Relaxed crystal structures

NiAsO3 (R-3), relaxed in r2SCAN+U:
{"group": "R-3", "cell": {"a": 5.053, "c": 15.504}, "sites": [["Ni", "6c", 0, 0, 0.3361], ["As", "6c", 0, 0, 0.073], ["O", "18f", 0.3425, 0.0073, 0.0848]]}
